Relaxed crystal structures

EuPdCd (Pnma), relaxed in PBE:
{"group": "Pnma", "cell": {"a": 7.453, "b": 4.387, "c": 8.759}, "sites": [["Eu", "4c", 0.0372, 0.25, 0.1812], ["Pd", "4c", 0.2576, 0.25, 0.8714], ["Cd", "4c", 0.1401, 0.25, 0.5617]]}

EuTe2 (Pnma), relaxed in PBE:
{"group": "Pnma", "cell": {"a": 7.899, "b": 4.45, "c": 10.806}, "sites": [["Eu", "4c", 0.2066, 0.25, 0.8502], ["Te", "4c", 0.1037, 0.25, 0.1611], ["Te", "4c", 0.1141, 0.25, 0.5468]]}

EuTe2 (I4/mcm), relaxed in PBE:
{"group": "I4/mcm", "cell": {"a": 6.955, "c": 8.148}, "sites": [["Eu", "4a", 0, 0, 0.25], ["Te", "8h", 0.1463, 0.6463, 0]]}

EuAsTe (Pnma), relaxed in PBE:
{"group": "Pnma", "cell": {"a": 7.699, "b": 4.083, "c": 10.541}, "sites": [["Eu", "4c", 0.2202, 0.25, 0.8479], ["Te", "4c", 0.1059, 0.25, 0.1523], ["As", "4c", 0.0944, 0.25, 0.5349]]}

EuPdAs (P63/mmc), relaxed in PBE:
{"group": "P6_3/mmc", "cell": {"a": 4.322, "c": 8.307}, "sites": [["Eu", "2a", 0, 0, 0], ["Pd", "2c", "1/3", "2/3", 0.25], ["As", "2d", "1/3", "2/3", 0.75]]}

LiEuTe (Pnma), relaxed in PBE:
{"group": "Pnma", "cell": {"a": 7.815, "b": 4.424, "c": 9.169}, "sites": [["Eu", "4c", 0.0277, 0.25, 0.1656], ["Te", "4c", 0.2838, 0.25, 0.8764], ["Li", "4c", 0.145, 0.25, 0.5627]]}
